Relaxed structures from a DFT study of a Ge dangling bond (backed by three Ge) near the interface of GeO2 on Ge(001)

They can include metastable forms and reference structures, such as a clean host or a free molecule. Learned potentials proposed many of the starting structures, and made any amorphous part.

A periodic cell (Ge248H12O126), relaxed in HSE06:
386
Lattice="11.3532 11.3532 0 -11.3532 11.3532 0 0.4811 -0.3806 28.5721" pbc="T T T"
H -7.023 9.302 0.066
H 4.33 9.302 0.066
O -6.344 16.193 0.139
O 5.009 16.193 0.139
O -5.547 11.898 0.573
O 5.806 11.898 0.573
O -2.773 8.24 0.813
O -8.196 14.184 0.848
O 3.158 14.184 0.848
O -2.773 19.594 0.813
H -0.191 5.439 1.034
H -0.191 16.792 1.034
Ge 2.021 7.425 1.294
Ge -1.587 9.476 1.329
Ge -4.152 12.712 1.319
Ge 7.201 12.712 1.319
Ge 2.021 18.778 1.294
Ge -1.587 20.829 1.329
Ge -1.167 4.371 1.533
Ge -7.495 9.167 1.497
Ge 3.858 9.167 1.497
Ge -9.384 13.006 1.451
Ge 1.969 13.006 1.451
Ge -7.079 15.385 1.527
Ge 4.274 15.385 1.527
Ge -1.167 15.724 1.533
Ge -3.898 7.117 1.66
Ge -3.898 18.47 1.66
Ge 0.193 8.387 2.671
Ge -8.305 11.175 2.717
Ge -2.75 11.195 2.66
Ge 3.049 11.175 2.717
Ge 8.603 11.195 2.66
Ge 0.193 19.741 2.671
Ge 0.171 2.75 2.757
Ge 2.933 5.638 2.761
Ge -5.449 14.131 2.837
Ge 0.171 14.103 2.757
Ge 5.904 14.131 2.837
Ge 2.933 16.991 2.761
Ge -5.618 8.359 2.863
Ge 5.735 8.359 2.863
Ge -2.616 5.591 3.03
Ge -2.616 16.944 3.03
Ge -1.283 12.615 4.092
Ge 10.07 12.615 4.092
Ge 1.541 4.194 4.196
Ge -9.836 9.876 4.154
Ge -4.169 9.865 4.175
Ge 1.517 9.876 4.154
Ge 7.184 9.865 4.175
Ge -6.867 12.602 4.167
Ge 4.487 12.602 4.167
Ge 1.541 15.547 4.196
Ge -4.099 4.16 4.316
Ge 4.396 6.91 4.279
Ge -1.141 7.036 4.274
Ge -4.099 15.514 4.316
Ge 4.396 18.264 4.279
Ge -1.142 18.389 4.274
Ge -8.337 14.078 5.536
Ge 3.016 14.078 5.536
Ge -2.643 2.687 5.606
Ge -8.394 8.422 5.586
Ge 2.959 8.422 5.586
Ge -2.682 8.455 5.572
Ge 0.108 11.254 5.597
Ge -2.643 14.04 5.606
Ge -2.682 19.808 5.572
Ge 0.108 22.607 5.597
Ge 0.198 5.579 5.695
Ge -5.501 11.252 5.671
Ge 5.852 11.252 5.671
Ge -5.542 16.897 5.711
Ge 0.199 16.932 5.695
Ge 5.811 16.897 5.711
Ge -1.252 4.133 7.037
Ge -4.085 7.022 7.011
Ge -6.954 9.817 7.023
Ge -1.293 9.846 7.044
Ge 4.399 9.817 7.023
Ge 10.06 9.846 7.044
Ge -9.787 12.685 6.968
Ge 1.566 12.685 6.968
Ge -1.252 15.486 7.037
Ge -4.085 18.375 7.011
Ge 1.606 7.003 7.078
Ge -4.066 12.662 7.061
Ge 7.287 12.662 7.061
Ge -6.961 15.455 7.064
Ge 4.392 15.455 7.064
Ge 1.606 18.357 7.078
Ge 0.181 2.727 8.449
Ge -2.685 5.581 8.416
Ge -5.512 8.413 8.447
Ge 0.138 8.411 8.45
Ge 5.842 8.413 8.447
Ge -8.38 11.262 8.4
Ge 2.973 11.262 8.4
Ge 0.181 14.08 8.449
Ge -2.685 16.934 8.416
Ge 0.138 19.764 8.45
Ge 3.007 5.56 8.488
Ge -2.677 11.251 8.502
Ge 8.676 11.251 8.502
Ge -5.509 14.066 8.464
Ge 5.844 14.066 8.464
Ge 3.007 16.914 8.488
Ge -4.097 4.178 9.839
Ge -9.772 9.836 9.829
Ge 1.581 9.836 9.829
Ge -6.964 12.653 9.845
Ge 4.389 12.653 9.845
Ge -4.097 15.532 9.839
Ge -1.229 1.318 9.888
Ge 1.577 4.138 9.897
Ge -6.906 6.986 9.881
Ge -1.282 6.98 9.862
Ge 4.447 6.985 9.881
Ge -4.116 9.828 9.899
Ge 7.237 9.828 9.899
Ge -1.229 12.671 9.888
Ge 1.577 15.491 9.897
Ge -1.282 18.333 9.862
Ge -2.658 2.79 11.248
Ge -2.658 14.143 11.248
Ge 0.194 -0.13 11.283
Ge 3.016 2.716 11.31
Ge -5.509 5.55 11.301
Ge 0.138 5.568 11.284
Ge 5.844 5.55 11.301
Ge -8.341 8.438 11.257
Ge -2.692 8.393 11.305
Ge 3.012 8.438 11.257
Ge 8.662 8.393 11.305
Ge -5.581 11.242 11.284
Ge 0.194 11.224 11.283
Ge 5.772 11.242 11.284
Ge 3.016 14.069 11.31
Ge 0.138 16.921 11.284
Ge 1.59 7.006 12.633
Ge -4.153 12.746 12.573
Ge 7.2 12.746 12.573
Ge 1.59 18.359 12.633
Ge 1.625 1.253 12.72
Ge 4.423 4.149 12.738
Ge -1.256 4.162 12.74
Ge -4.122 6.972 12.725
Ge 7.231 6.972 12.725
Ge -1.221 9.803 12.688
Ge 10.133 9.803 12.688
Ge 1.625 12.606 12.72
Ge -1.256 15.515 12.74
Ge 4.423 15.502 12.738
Ge -6.979 9.839 12.762
Ge 4.375 9.839 12.762
Ge -2.728 11.318 13.886
Ge 8.626 11.318 13.886
Ge 0.216 2.687 14.081
Ge 2.964 5.605 14.088
Ge -5.579 8.372 14.143
Ge 0.235 8.379 14.125
Ge 5.774 8.372 14.143
Ge 0.216 14.041 14.081
Ge -5.502 14.069 14.145
Ge 5.852 14.069 14.145
Ge 2.964 16.958 14.088
Ge 0.235 19.732 14.125
Ge -2.684 5.6 14.157
Ge -2.684 16.953 14.157
Ge -8.364 11.237 14.278
Ge 2.989 11.237 14.278
Ge -4.052 9.868 15.307
Ge 7.301 9.868 15.307
Ge -1.294 12.61 15.368
Ge 10.059 12.61 15.368
Ge 1.616 4.125 15.489
Ge -1.184 6.968 15.549
Ge 1.616 15.479 15.489
Ge -1.184 18.321 15.549
Ge -4.099 4.165 15.56
Ge 4.268 7.03 15.615
Ge -6.838 12.621 15.649
Ge 4.515 12.621 15.649
Ge -4.099 15.518 15.56
Ge 4.268 18.384 15.615
Ge 1.549 9.775 15.719
Ge 1.549 21.128 15.719
Ge -2.194 8.95 16.557
Ge 9.159 8.95 16.557
Ge -0.468 10.775 16.716
Ge 10.885 10.775 16.716
Ge -2.411 2.887 16.785
Ge -2.411 14.24 16.785
Ge 3.327 3.042 16.911
Ge -0.014 5.272 16.884
Ge 5.636 5.461 16.874
Ge -5.33 11.135 16.9
Ge 6.023 11.136 16.9
Ge 3.327 14.396 16.911
Ge -0.014 16.625 16.884
Ge 5.636 16.814 16.874
O -1.261 4.099 17.307
Ge 2.945 8.4 17.278
O -1.261 15.453 17.307
Ge 2.945 19.753 17.278
O 4.487 4.256 17.501
O 4.487 15.609 17.501
H -4.436 11.984 17.802
H 6.918 11.984 17.802
H 0.585 5.644 18.221
O -4.959 6.412 18.17
O 6.394 6.412 18.17
O -2.93 8.799 18.169
O 8.424 8.799 18.169
H 0.585 16.997 18.221
O -0.523 11.494 18.348
O 10.83 11.494 18.348
O -2.894 13.516 18.328
O 8.459 13.516 18.328
O 2.542 2.462 18.384
Ge -6.651 9.722 18.386
Ge 4.703 9.722 18.386
O 2.542 13.815 18.384
O 2.094 7.428 18.567
O 2.094 18.781 18.567
O -0.667 7.484 19.346
O -7.384 11.068 19.266
O 3.969 11.068 19.266
O -0.667 18.837 19.346
O -5.83 8.724 19.604
O 5.523 8.724 19.604
O -4.603 15.253 19.567
O 6.75 15.253 19.567
Ge -4.985 7.207 19.727
Ge 6.368 7.207 19.727
Ge -2.147 8.384 19.664
O 1.109 9.713 19.682
Ge -2.147 19.737 19.664
O 1.109 21.066 19.682
Ge 0.967 7.981 19.797
Ge -3.103 14.369 19.825
Ge 8.25 14.369 19.825
Ge 0.966 19.335 19.797
Ge -0.262 10.773 19.904
Ge 11.091 10.773 19.904
Ge 2.619 2.953 20.052
Ge 2.619 14.306 20.052
O -1.712 3.988 20.187
O -1.712 15.342 20.187
O 3.858 4.152 20.279
O 3.858 15.505 20.279
O 1.125 3.736 20.448
O -3.39 7.455 20.434
O 7.964 7.455 20.434
O 1.125 15.089 20.448
O -1.629 9.837 20.492
O 9.724 9.837 20.492
Ge -5.842 15.759 20.71
Ge 5.511 15.759 20.71
O -5.712 6.13 20.909
O 5.641 6.13 20.909
Ge -7.368 11.577 20.919
Ge 3.985 11.577 20.919
O 0.184 0.688 20.971
O 0.184 12.041 20.971
O -8.462 12.916 21.06
O 2.891 12.916 21.06
O -3.318 13.265 21.153
O 8.035 13.265 21.153
Ge -0.381 3.874 21.302
O -5.749 12.059 21.346
O 5.604 12.059 21.346
Ge -0.381 15.227 21.302
O 1.246 7.56 21.465
O 1.246 18.913 21.465
O -7.829 10.231 21.91
O 3.524 10.231 21.91
O -0.43 5.393 22.105
Ge -4.776 13.275 22.113
Ge 6.577 13.275 22.113
O -0.43 16.747 22.105
O -5.465 14.882 22.171
O 5.888 14.882 22.171
Ge -0.076 1.073 22.649
O -0.643 2.713 22.565
O -5.669 8.399 22.587
O 5.684 8.399 22.587
Ge -0.076 12.426 22.649
O -0.643 14.066 22.565
Ge 0.435 6.719 22.777
Ge 0.435 18.072 22.777
Ge -6.915 9.495 23.19
Ge 4.439 9.495 23.19
O -1.232 11.308 23.26
O 10.122 11.308 23.26
O 3.414 2.878 23.639
O -0.903 7.534 23.604
O 3.414 14.231 23.639
O -0.903 18.887 23.604
O 1.326 0.996 23.683
O -3.647 6.413 23.7
O 1.326 12.35 23.683
O -4.374 12.895 23.747
O 6.979 12.895 23.747
O -3.647 17.767 23.7
Ge -5.234 7.164 23.771
Ge 6.119 7.164 23.771
O 1.718 6.269 23.874
O 1.718 17.622 23.874
H 3.931 3.582 24.04
O 4.675 6.141 23.97
H 3.931 14.935 24.04
O 4.675 17.494 23.97
O -8.102 8.624 24.123
O 3.252 8.623 24.123
O -6.295 10.815 24.147
O 5.059 10.815 24.147
Ge 2.116 2.249 24.604
Ge -2.114 6.712 24.595
Ge 3.193 6.936 24.554
O -3.41 10.385 24.61
O 7.943 10.385 24.61
Ge -4.775 11.468 24.649
Ge 6.578 11.468 24.649
Ge 2.116 13.603 24.604
Ge -2.115 18.065 24.595
Ge 3.193 18.29 24.554
O 0.983 3.534 24.903
Ge -1.806 11.072 24.896
Ge 9.547 11.072 24.896
O 0.983 14.888 24.903
O -1.312 5.245 25.11
O -1.312 16.598 25.11
O -5.31 8.218 25.173
O 6.043 8.218 25.173
O -0.899 9.781 25.612
O 10.454 9.781 25.612
H -1.818 12.343 25.72
H 9.536 12.343 25.72
Ge -0.122 4.308 25.984
O -2.625 7.612 26.016
O -8.544 12.886 26.033
O 2.809 12.886 26.033
Ge -0.122 15.662 25.984
O -2.625 18.966 26.016
O 3.077 6.692 26.28
O -4.926 12.021 26.298
O 6.427 12.021 26.298
O 3.077 18.045 26.28
Ge -4.256 8.003 26.527
Ge 7.097 8.003 26.527
O -9.668 10.23 26.469
O 1.685 10.229 26.469
O -0.982 3.016 26.801
O -0.982 14.369 26.801
O 0.488 7.754 26.937
Ge 0.185 9.461 26.909
O 0.488 19.107 26.937
Ge 0.185 20.814 26.909
Ge -8.689 11.517 27.082
Ge 2.665 11.517 27.082
O 0.839 5.119 27.206
O 0.839 16.472 27.206
O -4.952 6.606 27.291
O 6.402 6.606 27.291
Ge 1.739 6.622 27.431
Ge 1.739 17.975 27.431
O -4.454 9.446 27.486
O 6.899 9.447 27.486
O -7.152 10.775 27.456
O 4.201 10.775 27.456
Ge -5.415 10.927 27.552
Ge 5.938 10.927 27.552
O -3.245 4.341 27.678
O -3.245 15.694 27.678
Ge -1.999 3.227 28.22
Ge -1.999 14.58 28.22
Ge -4.406 5.412 28.446
O -0.508 9.915 28.45
Ge -4.406 16.765 28.446
O -0.508 21.268 28.45
O -9.553 12.007 28.515
O 1.8 12.007 28.515
O -2.738 13.014 28.553
O 8.615 13.014 28.553

A periodic cell (Ge248H11O126, charge +1), relaxed in HSE06:
385
Lattice="11.3532 11.3532 0 -11.3532 11.3532 0 0.4811 -0.3806 28.5721" pbc="T T T"
H 4.346 9.285 0.046
H -7.051 9.277 0.051
O -6.35 16.184 0.134
O 5.018 16.195 0.136
O -5.606 11.853 0.579
O 5.812 11.896 0.568
O -2.768 8.243 0.797
O -8.196 14.177 0.84
O 3.172 14.192 0.829
O -2.759 19.593 0.802
H -0.181 5.436 1.027
Ge 2.02 7.418 1.275
Ge -1.577 9.473 1.306
Ge -4.21 12.661 1.313
Ge 7.208 12.711 1.308
Ge 2.017 18.774 1.305
Ge -1.583 20.839 1.328
Ge -9.39 13.001 1.44
Ge 2.021 12.976 1.41
Ge -1.161 4.369 1.518
Ge -7.495 9.164 1.493
Ge 3.864 9.152 1.473
Ge -7.093 15.384 1.523
Ge 4.293 15.383 1.521
Ge -3.888 7.114 1.644
Ge -1.359 15.489 1.634
Ge -3.906 18.486 1.629
Ge -2.758 11.18 2.639
Ge 0.172 2.75 2.748
Ge 0.198 8.386 2.657
Ge -8.305 11.175 2.708
Ge 3.08 11.161 2.707
Ge 8.608 11.202 2.657
Ge 0.202 19.762 2.675
Ge 2.926 5.64 2.756
Ge -5.61 8.355 2.848
Ge -5.462 14.122 2.824
Ge 0.266 14.099 2.759
Ge 5.921 14.133 2.831
Ge 2.958 16.994 2.758
Ge 5.738 8.368 2.858
Ge -2.607 5.592 3.017
Ge -2.591 17.008 3.023
Ge 1.525 9.878 4.132
Ge -1.316 12.625 4.078
Ge 10.076 12.619 4.09
Ge 1.539 4.192 4.191
Ge -9.825 9.887 4.16
Ge -4.167 9.858 4.172
Ge 7.192 9.871 4.169
Ge -6.873 12.598 4.167
Ge 4.503 12.604 4.159
Ge 1.577 15.578 4.218
Ge -4.087 4.166 4.311
Ge 4.395 6.915 4.264
Ge -1.135 7.037 4.264
Ge -4.088 15.489 4.301
Ge 4.41 18.271 4.279
Ge -1.1 18.416 4.295
Ge -8.338 14.079 5.532
Ge 3.035 14.073 5.538
Ge -2.636 2.691 5.603
Ge -8.385 8.426 5.584
Ge 2.964 8.428 5.579
Ge -2.675 8.453 5.564
Ge -11.24 11.262 5.598
Ge 0.129 11.265 5.578
Ge -2.63 14.049 5.615
Ge -2.68 19.816 5.573
Ge 0.202 5.582 5.689
Ge -5.499 11.25 5.664
Ge 5.86 11.253 5.67
Ge -5.53 16.914 5.691
Ge 0.209 16.935 5.713
Ge 5.824 16.901 5.708
Ge -1.246 4.137 7.035
Ge -4.076 7.024 7.011
Ge -6.948 9.82 7.025
Ge 4.404 9.82 7.019
Ge -1.292 9.858 7.026
Ge -9.783 12.69 6.971
Ge 1.575 12.691 6.967
Ge -6.946 15.453 7.047
Ge -1.242 15.492 7.049
Ge -4.077 18.378 7.01
Ge -1.284 21.204 7.044
Ge 1.611 7.008 7.067
Ge -4.071 12.66 7.06
Ge 7.294 12.666 7.059
Ge 4.405 15.461 7.063
Ge 1.621 18.366 7.086
Ge 0.185 2.732 8.449
Ge -2.678 5.584 8.415
Ge -5.504 8.415 8.446
Ge 0.148 8.422 8.439
Ge 5.845 8.416 8.446
Ge -8.375 11.265 8.399
Ge 2.98 11.262 8.399
Ge -2.682 16.939 8.42
Ge 3.021 5.569 8.476
Ge -2.666 11.256 8.497
Ge 8.681 11.254 8.501
Ge -5.504 14.073 8.463
Ge 0.19 14.08 8.454
Ge 5.852 14.068 8.464
Ge 3.017 16.915 8.491
Ge 0.143 19.769 8.453
Ge -4.091 4.182 9.839
Ge -9.766 9.84 9.831
Ge 1.586 9.84 9.829
Ge -6.96 12.657 9.844
Ge 4.394 12.657 9.844
Ge -4.092 15.534 9.842
Ge -1.224 1.321 9.888
Ge 1.588 4.144 9.889
Ge -6.898 6.989 9.883
Ge -1.276 6.99 9.854
Ge 4.453 6.988 9.88
Ge -4.11 9.832 9.895
Ge 7.242 9.831 9.897
Ge -1.223 12.673 9.89
Ge 1.584 15.495 9.9
Ge -1.276 18.337 9.865
Ge -2.653 2.793 11.248
Ge -2.652 14.145 11.25
Ge 0.198 -0.126 11.283
Ge 3.021 2.721 11.309
Ge -5.503 5.552 11.302
Ge 0.149 5.577 11.277
Ge 5.848 5.553 11.303
Ge -8.335 8.44 11.258
Ge -2.684 8.398 11.302
Ge 3.017 8.44 11.258
Ge 8.665 8.396 11.306
Ge -5.573 11.246 11.282
Ge 0.199 11.226 11.285
Ge 5.776 11.244 11.282
Ge 3.022 14.071 11.312
Ge 0.144 16.923 11.286
Ge 1.595 7.01 12.637
Ge -4.148 12.748 12.576
Ge 7.203 12.749 12.572
Ge 1.595 18.362 12.635
Ge 1.629 1.257 12.719
Ge -1.248 4.169 12.735
Ge 4.427 4.151 12.74
Ge -4.116 6.977 12.724
Ge 7.235 6.975 12.727
Ge -1.217 9.806 12.69
Ge 10.137 9.805 12.688
Ge 1.63 12.609 12.721
Ge -1.251 15.517 12.743
Ge 4.428 15.504 12.74
Ge -6.973 9.842 12.762
Ge 4.378 9.842 12.763
Ge -2.724 11.32 13.891
Ge 8.628 11.321 13.885
Ge 0.221 2.693 14.08
Ge 2.967 5.606 14.092
Ge -5.574 8.374 14.144
Ge 0.238 8.382 14.129
Ge 5.776 8.373 14.144
Ge 0.219 14.042 14.083
Ge -5.499 14.069 14.147
Ge 5.855 14.069 14.146
Ge 2.968 16.959 14.09
Ge 0.239 19.733 14.126
Ge -2.677 5.606 14.156
Ge -2.681 16.955 14.16
Ge -8.361 11.24 14.278
Ge 2.993 11.241 14.28
Ge -4.052 9.872 15.312
Ge 7.304 9.87 15.305
Ge -1.29 12.612 15.372
Ge 10.062 12.615 15.364
Ge 1.618 4.128 15.494
Ge 1.619 15.481 15.491
Ge -4.095 4.169 15.557
Ge -1.182 6.973 15.553
Ge 4.27 7.032 15.618
Ge -4.098 15.52 15.562
Ge -1.18 18.323 15.551
Ge 4.272 18.385 15.616
Ge 1.551 9.781 15.721
Ge -6.837 12.622 15.65
Ge 4.519 12.622 15.653
Ge 1.552 21.13 15.72
Ge -2.193 8.955 16.563
Ge 9.16 8.952 16.556
Ge -0.465 10.78 16.726
Ge 10.886 10.78 16.714
Ge -2.408 2.891 16.782
Ge -2.411 14.24 16.785
Ge 3.328 3.041 16.916
Ge -0.012 5.276 16.889
Ge 5.636 5.46 16.878
Ge -5.335 11.135 16.907
Ge 6.027 11.134 16.902
Ge 3.329 14.398 16.915
Ge -0.013 16.624 16.887
Ge 5.64 16.815 16.876
O -1.258 4.102 17.308
Ge 2.946 8.406 17.278
O -1.261 15.453 17.308
Ge 2.946 19.752 17.28
O 4.485 4.257 17.503
O 4.491 15.611 17.501
H -4.44 11.986 17.807
H 6.924 11.983 17.803
H 0.586 5.65 18.226
O -4.953 6.409 18.172
O 6.397 6.404 18.176
O -2.934 8.805 18.172
O 8.42 8.8 18.165
H 0.586 16.994 18.223
O 10.826 11.5 18.344
O -2.898 13.506 18.323
O 8.458 13.515 18.321
O 2.55 2.45 18.388
Ge -6.653 9.718 18.395
Ge 4.707 9.719 18.387
O -0.513 11.498 18.358
O 2.537 13.818 18.384
O 2.087 7.445 18.567
O 2.091 18.776 18.563
O -0.668 7.502 19.346
O -7.393 11.05 19.288
O 3.97 11.065 19.263
O -0.672 18.834 19.336
O -5.831 8.717 19.609
O 5.515 8.713 19.607
O -4.613 15.234 19.567
O 6.745 15.245 19.563
Ge -4.982 7.202 19.73
Ge 6.367 7.199 19.732
Ge -2.152 8.395 19.669
O 1.109 9.727 19.719
Ge -2.15 19.736 19.66
O 1.105 21.064 19.658
Ge 0.964 7.994 19.803
Ge -3.113 14.351 19.825
Ge 8.247 14.363 19.82
Ge 0.96 19.334 19.788
Ge -0.267 10.785 19.92
Ge 11.091 10.772 19.895
Ge 2.619 2.94 20.058
Ge 2.612 14.305 20.055
O -1.716 3.98 20.188
O -1.722 15.321 20.183
O 3.853 4.144 20.287
O 3.853 15.501 20.28
O 1.121 3.719 20.448
O -3.389 7.459 20.439
O 7.962 7.456 20.435
O -1.639 9.849 20.498
O 9.725 9.835 20.487
O 1.12 15.093 20.453
Ge -5.845 15.747 20.713
Ge 5.508 15.753 20.706
O -5.709 6.123 20.911
O 5.648 6.118 20.916
Ge -7.381 11.556 20.941
Ge 3.977 11.573 20.915
O 0.192 0.677 20.97
O 0.159 12.063 20.988
O -8.462 12.906 21.071
O 2.879 12.909 21.058
O 8.028 13.254 21.145
O -3.328 13.244 21.153
Ge -0.385 3.858 21.302
Ge -0.391 15.234 21.297
O -5.76 12.028 21.373
O 5.595 12.051 21.352
O 1.244 7.546 21.465
O 1.229 18.932 21.465
O -7.858 10.217 21.939
O 3.516 10.228 21.908
O -0.432 5.374 22.112
Ge -4.785 13.256 22.117
Ge 6.572 13.27 22.107
O -0.458 16.766 22.077
O -5.467 14.865 22.172
O 5.88 14.875 22.168
Ge -0.073 1.058 22.646
O -0.653 2.694 22.563
O -5.711 8.372 22.595
O 5.682 8.393 22.581
O -0.636 14.101 22.592
Ge -0.105 12.448 22.664
Ge 0.426 6.708 22.772
Ge 0.42 18.074 22.765
Ge -6.947 9.47 23.216
Ge 4.435 9.49 23.183
O -1.268 11.332 23.26
O 10.136 11.28 23.256
O 3.42 2.871 23.634
O -0.918 7.522 23.591
O 3.365 14.264 23.616
O -0.909 18.875 23.622
O 1.327 0.991 23.684
O -3.668 6.398 23.702
O 1.272 12.381 23.734
O 6.975 12.893 23.741
O -3.652 17.752 23.709
Ge -5.259 7.141 23.776
Ge 6.114 7.156 23.762
O -4.383 12.877 23.753
O 1.703 17.599 23.85
O 1.705 6.269 23.881
H 3.933 3.581 24.031
O 4.67 6.134 23.966
H 3.895 14.969 24
O 4.655 17.465 23.994
O 3.249 8.619 24.117
O 5.051 10.807 24.148
O -8.117 8.593 24.171
O -6.315 10.791 24.167
Ge 3.188 6.932 24.545
Ge 2.117 2.25 24.595
Ge -2.129 6.701 24.583
O -3.427 10.365 24.621
O 7.934 10.379 24.599
Ge 6.571 11.465 24.639
Ge 2.107 13.626 24.623
Ge -2.121 18.051 24.605
Ge 3.164 18.25 24.568
Ge -4.793 11.45 24.651
O 0.987 3.54 24.887
Ge -1.825 11.06 24.895
Ge 9.539 11.063 24.885
O 1.04 14.94 25.034
O -1.325 5.238 25.108
O -1.318 16.585 25.142
O -5.326 8.203 25.173
O 6.039 8.213 25.164
O -0.89 9.775 25.589
O 10.411 9.762 25.63
H -1.842 12.318 25.738
H 9.532 12.34 25.7
Ge -0.124 4.304 25.968
O -2.629 7.611 26.003
O -8.546 12.896 26.034
O 2.851 12.87 26.008
O -2.635 18.94 26.032
Ge -0.145 15.67 26.054
O 3.076 6.692 26.275
O -4.945 12.005 26.302
O 6.426 12.018 26.29
O 3.005 17.928 26.284
O -9.701 10.252 26.433
Ge -4.26 7.995 26.516
Ge 7.088 8.003 26.518
O 1.692 10.218 26.456
O -0.974 3.006 26.788
O -1 14.334 26.821
O 0.481 7.751 26.945
Ge 0.186 9.459 26.892
O 0.492 19.109 26.929
Ge 0.175 20.814 26.899
Ge -8.704 11.517 27.065
Ge 2.677 11.506 27.055
O 0.833 5.115 27.196
O -4.951 6.595 27.281
O 6.377 6.613 27.292
Ge 1.734 6.615 27.416
O -7.181 10.743 27.434
O 0.691 16.484 27.382
O -4.468 9.431 27.485
O 6.899 9.442 27.484
O 4.204 10.77 27.469
Ge -5.446 10.899 27.54
Ge 5.943 10.926 27.545
Ge 1.698 17.956 27.471
O -3.24 4.331 27.667
O -3.266 15.696 27.654
Ge -1.99 3.22 28.205
Ge -2.098 14.507 28.165
Ge -4.395 5.407 28.432
O -0.509 9.926 28.431
Ge -4.429 16.769 28.432
O -9.557 11.998 28.508
O 1.808 12.014 28.486
O -2.828 12.95 28.503
O 8.626 13.006 28.544
O -0.488 21.267 28.455
